Relaxed surfaces of Nb6Li2HfO11 (P-3m1)

Miller indices refer to the conventional cell with roughly a = 6.0 Å, c = 7.4 Å. A slab's termination, or an adsorbate's site, needn't be the most stable one. Unless it was free, the lattice is the bulk crystal's, which may come from another functional.

A (01-11) slab (3 Hf, 6 Li, 18 Nb and 33 O atoms), relaxed in r2SCAN with the first 20 atoms held:
60
Lattice="6.0628 0 0 -3.0314 9.261 0 0 0 27.1369" pbc="T T F"
O 0 0.121 11.825
O 3.031 5.923 11.892
Nb 1.613 1.582 11.951
Nb 4.45 1.582 11.951
O 0 2.977 11.984
Nb 1.613 4.372 12.018
Nb 4.45 4.372 12.018
O 3.031 0.03 12.077
O 0 5.832 12.144
Li 3.031 7.701 12.982
O 1.651 1.386 14.047
O 4.412 1.386 14.047
Nb 3.031 2.974 13.974
O 1.516 4.465 14.147
O 4.547 4.465 14.147
Hf 0 9.096 14.147
O -1.381 7.544 14.247
O 1.381 7.544 14.247
Nb 0 5.956 14.32
Li 0 1.229 15.312
O 0 2.164 6.797
O 0 9.201 7.1
Nb 1.439 1.261 7.677
Nb 4.624 1.261 7.677
O 3.031 6.434 7.725
O 0 6.501 7.735
Nb -1.547 7.845 7.784
Nb 1.547 7.845 7.784
O 3.031 2.517 7.89
Li 0 4.948 8.814
Nb 0 0.004 9.661
O 1.498 1.529 9.79
O 4.565 1.529 9.79
Hf 3.031 6.078 9.814
O -1.641 7.658 9.805
O 1.641 7.658 9.805
O 1.639 4.562 9.897
O 4.424 4.562 9.897
Nb 3.031 2.953 10.012
Li 0 7.519 11.06
O 3.031 3.163 16.172
O 0 8.928 16.232
Nb -1.394 4.567 16.295
Nb 1.394 4.567 16.295
Nb -1.37 7.309 16.336
Nb 1.37 7.309 16.336
O 0 2.885 16.423
O 3.031 5.941 16.422
O 3.031 8.865 16.469
Li 3.031 1.283 17.512
Nb 0 5.999 18.305
Nb 3.031 8.911 18.336
Hf 0 2.751 18.364
O -1.367 4.376 18.499
O 1.367 4.376 18.499
O -1.614 7.434 18.484
O 1.614 7.434 18.484
O 1.272 1.148 18.595
O 4.791 1.148 18.595
Li 3.031 5.489 18.592

A (10-10) slab (2 Hf, 4 Li, 12 Nb and 22 O atoms), relaxed in r2SCAN:
40
Lattice="6.0628 0 0 0 7.6288 0 0 0 25.5011" pbc="T T F"
O 4.354 7.6 7.573
Nb 3.137 1.116 8.52
O 3.001 5.11 8.608
O 0.043 5.341 8.571
Li 0.046 3.464 8.717
Nb 4.446 6.471 9.181
O 1.646 2.498 9.32
O 4.447 2.47 9.327
Nb 1.54 6.369 9.412
O 6.052 7.598 10.136
Hf 3.064 3.8 10.163
Nb 1.61 1.116 10.912
Nb 4.444 1.095 10.93
O 1.685 5.139 11.011
O 4.424 5.11 10.958
O 3.021 2.44 11.737
O 6.056 2.235 11.846
Nb 3.075 6.501 11.784
Li 6.021 4.312 11.918
O 4.581 7.617 12.745
O 1.549 0.012 12.756
Li 2.99 3.317 13.583
Nb 0.043 1.128 13.717
O 3.024 5.394 13.655
O 6.052 5.188 13.764
O 1.392 2.519 14.543
O 4.717 2.49 14.49
Nb 1.413 6.533 14.571
Nb 4.642 6.513 14.589
Hf 0.033 3.828 15.338
O 3.021 0.03 15.365
Nb 4.571 1.26 16.089
O 4.677 5.131 16.181
O 1.416 5.159 16.175
Nb 1.415 1.158 16.32
Li 3.078 4.164 16.784
O 3.074 2.287 16.93
O 6.033 2.518 16.893
Nb 0.106 6.512 16.981
O 1.323 0.029 17.928

A (01-11) slab (6 Hf, 12 Li, 36 Nb and 66 O atoms), relaxed in r2SCAN with the first 42 atoms held:
120
Lattice="6.0628 0 0 0 18.5221 0 0 0 27.9754" pbc="T T F"
Li 0 7.514 11.825
Li 3.031 16.775 11.825
O 0 0.121 12.664
O 3.031 5.923 12.731
O 3.031 9.382 12.664
O 0 15.184 12.731
Nb 1.613 1.582 12.789
Nb 4.45 1.582 12.789
O 0 2.977 12.823
Nb 1.418 10.843 12.789
Nb 4.644 10.843 12.789
O 3.031 12.238 12.823
O 3.031 0.03 12.915
Nb 1.613 4.372 12.857
Nb 4.45 4.372 12.857
O 0 9.292 12.915
Nb 1.418 13.633 12.857
Nb 4.644 13.633 12.857
O 0 5.832 12.982
O 3.031 15.093 12.982
Li 3.031 7.701 13.821
Li 0 16.962 13.821
Nb 3.031 2.974 14.813
Nb 0 12.235 14.813
O 1.651 1.386 14.885
O 4.412 1.386 14.885
O 1.381 10.647 14.885
O 4.682 10.647 14.885
O 1.516 4.465 14.985
O 4.547 4.465 14.985
Hf 0 9.096 14.985
O 1.516 13.726 14.985
O 4.547 13.726 14.985
Hf 3.031 18.357 14.985
O 1.381 7.544 15.086
O 4.682 7.544 15.086
O 1.651 16.805 15.086
O 4.412 16.805 15.086
Nb 0 5.956 15.158
Nb 3.031 15.217 15.158
Li 0 1.229 16.15
Li 3.031 10.49 16.15
O 3.031 11.375 7.613
O 0 2.221 7.651
O 0 9.168 7.88
Li 3.031 4.455 8.049
O 3.031 18.514 7.968
Nb 1.426 1.276 8.533
Nb 4.637 1.276 8.533
O 0 6.439 8.463
Nb 1.586 10.495 8.506
Nb 4.476 10.495 8.506
O 3.031 2.692 8.621
O 3.031 6.267 8.574
Nb 1.543 7.815 8.576
Nb 4.52 7.815 8.576
O 0 15.727 8.551
O 3.031 15.808 8.565
Nb 1.477 17.136 8.616
Nb 4.586 17.136 8.616
O 0 11.746 8.721
Li 3.031 14.238 9.65
Li 0 5.026 9.753
Nb 0 0.015 10.503
Nb 3.031 9.252 10.484
O 1.517 1.538 10.607
O 4.545 1.538 10.607
O 1.626 7.645 10.619
O 4.437 7.645 10.619
O 1.532 10.77 10.621
O 4.531 10.77 10.621
O 1.386 16.931 10.636
O 4.677 16.931 10.636
O 1.636 4.576 10.718
O 4.426 4.576 10.718
Hf 3.031 6.115 10.699
O 1.392 13.83 10.722
O 4.67 13.83 10.722
Hf 0 15.338 10.653
Nb 0 12.21 10.848
Nb 3.031 2.971 10.862
O 3.031 3.165 16.998
O 0 12.424 17
Nb 1.395 4.562 17.13
Nb 4.668 4.562 17.13
O 0 8.924 17.071
O 3.031 18.181 17.066
Nb 1.37 7.304 17.174
Nb 4.693 7.304 17.174
Nb 1.605 13.84 17.156
Nb 4.457 13.84 17.156
O 0 15.232 17.155
Nb 1.646 16.584 17.177
Nb 4.417 16.584 17.177
O 0 2.886 17.261
O 3.031 5.938 17.258
O 3.031 8.856 17.305
O 3.031 12.188 17.264
O 0 18.141 17.296
Li 3.031 1.238 18.402
Li 0 10.504 18.383
Nb 0 5.987 19.142
Hf 0 2.737 19.204
Nb 3.031 8.886 19.175
Hf 3.031 11.984 19.201
O 1.733 13.602 19.248
O 4.33 13.602 19.248
Nb 3.031 15.257 19.158
Nb 0 18.153 19.168
O 1.367 4.372 19.327
O 4.696 4.372 19.327
O 1.618 7.407 19.324
O 4.445 7.407 19.324
O 1.47 16.769 19.29
O 4.593 16.769 19.29
O 1.269 1.149 19.434
O 4.794 1.149 19.434
Li 3.031 5.504 19.428
O 1.755 10.367 19.43
O 4.308 10.367 19.43

A (0001) slab (4 Hf, 8 Li, 24 Nb and 44 O atoms), relaxed in r2SCAN:
80
Lattice="6.0628 0 0 0 10.5011 0 0 0 30.2576" pbc="T T F"
Hf 0 0.011 7.833
Li 0 3.62 8.49
Li 3.031 8.643 8.488
O 0 1.715 8.724
O 1.465 9.639 8.722
O 4.598 9.639 8.722
O 1.576 4.396 8.998
O 4.487 4.396 8.998
O 3.031 6.929 9.012
O 3.031 1.704 9.187
O 0 7.024 9.181
Nb 3.031 3.613 10.045
Nb 1.624 6.058 10.1
Nb 4.439 6.058 10.1
Nb 1.43 0.827 10.239
Nb 4.633 0.827 10.239
Nb 0 8.823 10.247
O 1.506 2.6 11.338
O 4.557 2.6 11.338
O 0 5.256 11.346
O 3.031 10.497 11.323
O 1.5 7.896 11.35
O 4.563 7.896 11.35
Nb 1.615 4.435 12.414
Nb 4.447 4.435 12.414
Nb 3.031 6.886 12.435
Nb 0 1.651 12.468
Nb 1.416 9.684 12.473
Nb 4.647 9.684 12.473
O 0 3.518 13.561
O 3.031 8.754 13.585
O 1.386 0.807 13.825
O 4.677 0.807 13.825
O 3.031 3.646 13.772
O 1.649 6.047 13.77
O 4.414 6.047 13.77
O 0 8.91 13.82
Li 3.031 1.751 14.634
Li 0 6.995 14.609
Hf 3.031 5.235 15.098
Hf 0 0.015 15.159
Li 0 3.5 15.623
Li 3.031 8.757 15.649
O 1.646 4.444 16.432
O 4.417 4.444 16.432
O 3.031 6.842 16.438
O 0 1.604 16.486
O 1.382 9.705 16.488
O 4.681 9.705 16.488
O 3.031 1.733 16.697
O 0 6.997 16.672
Nb 1.416 0.816 17.844
Nb 4.647 0.816 17.844
Nb 3.031 3.6 17.789
Nb 1.615 6.067 17.784
Nb 4.448 6.067 17.784
Nb 0 8.866 17.823
O 1.525 2.65 18.919
O 4.538 2.65 18.919
O 0 5.255 18.934
O 1.532 7.855 18.907
O 4.531 7.855 18.907
O 3.031 10.496 18.912
Nb 1.601 4.424 20.019
Nb 4.461 4.424 20.019
Nb 3.031 6.928 20.01
Nb 0 1.637 20.212
Nb 1.408 9.694 20.158
Nb 4.655 9.694 20.158
O 0 3.546 21.071
O 3.031 8.728 21.077
O 0 8.823 21.246
O 1.456 0.855 21.26
O 4.607 0.855 21.26
O 3.031 3.536 21.534
O 1.567 6.112 21.535
O 4.496 6.112 21.535
Li 3.031 1.631 21.768
Li 0 7.109 21.769
Hf 3.031 5.24 22.425

A (02-21) slab (5 Hf, 10 Li, 30 Nb and 55 O atoms), relaxed in r2SCAN with the first 43 atoms held:
100
Lattice="6.0628 0 0 -3.0314 16.1358 0 0 0 28.5856" pbc="T T F"
O 0 4.417 11.82
O -1.381 12.716 11.823
O 1.381 12.716 11.823
Hf 0 14.237 12.142
O 3.031 7.922 12.465
O -1.381 15.759 12.462
O 1.381 15.759 12.462
O 0 7.767 12.683
Nb 3.031 1.173 12.818
Nb -1.418 9.296 12.977
Nb 1.418 9.296 12.977
Li 3.031 5.993 13.129
O 1.516 2.563 13.384
O 4.547 2.563 13.384
O 3.031 10.631 13.384
Li 3.031 15.269 13.638
Nb -1.418 11.966 13.79
Nb 1.418 11.966 13.79
Nb 0 3.953 13.95
O 0 13.494 14.085
O 1.381 5.502 14.305
O 4.682 5.502 14.305
O 3.031 13.339 14.303
Hf 0 7.024 14.625
O 3.031 0.709 14.947
O -1.381 8.546 14.944
O 1.381 8.546 14.944
O 0 0.554 15.165
Nb 0 10.095 15.3
Nb 1.418 2.082 15.459
Nb 4.644 2.082 15.459
Li 0 14.915 15.611
O 3.031 3.417 15.866
O -1.516 11.485 15.866
O 1.516 11.485 15.866
Li 3.031 8.055 16.121
Nb 1.418 4.752 16.273
Nb 4.644 4.752 16.273
Nb 3.031 12.875 16.432
O 0 6.28 16.567
O 3.031 6.126 16.785
O -1.651 14.424 16.788
O 1.651 14.424 16.788
O 2.978 6.16 7.736
O -0.045 6.25 7.721
O 0.015 9.02 7.857
Nb 4.465 7.574 8.125
Nb 1.499 7.486 8.183
O 3.037 11.234 8.155
O 1.692 0.891 8.475
Li 0.003 4.512 8.453
Nb 1.602 10.127 8.767
Nb -1.579 10.154 8.778
Nb 2.933 2.244 9.001
O 1.651 3.812 9.33
O 4.45 3.818 9.296
O 0.027 11.286 9.318
Hf 3.094 5.309 9.66
O 4.441 6.832 10.048
O 1.645 6.794 10.074
O 3.006 15.193 10.125
O 0.041 14.993 10.248
Nb 3.038 8.402 10.347
Nb 1.627 0.324 10.373
Nb 4.539 0.297 10.572
Li 3.031 13.423 10.831
O 0.034 1.706 10.909
O -1.533 9.833 10.885
O 1.539 9.83 10.886
Li 0.01 6.343 11.236
Nb 1.645 3.027 11.3
Nb 4.473 3.021 11.281
Nb 0.004 11.147 11.481
O 3.068 4.569 11.597
Hf 2.994 15.938 17.141
O 0.037 9.617 17.427
O 1.364 1.358 17.459
O 4.68 1.364 17.464
O 3.09 9.347 17.591
Nb 0.004 2.963 17.808
Nb -1.584 10.99 17.94
Nb 1.658 10.967 17.918
Li 0.034 7.54 18.248
Li 3.01 0.559 18.328
O 1.553 4.285 18.338
O 4.516 4.279 18.339
O 0.042 12.242 18.368
Nb 3.039 5.653 18.622
Nb -1.572 13.699 18.717
Nb 1.615 13.667 18.87
O 3.033 15.169 19.035
O -0.032 14.949 19.104
O 1.789 7.029 19.244
O 4.348 7.012 19.211
Hf 3.102 8.618 19.405
O -1.616 10.095 19.933
O 1.681 10.069 19.906
Nb 2.944 11.706 20.202
Li 0.077 11.17 20.421
O 1.445 12.841 20.709
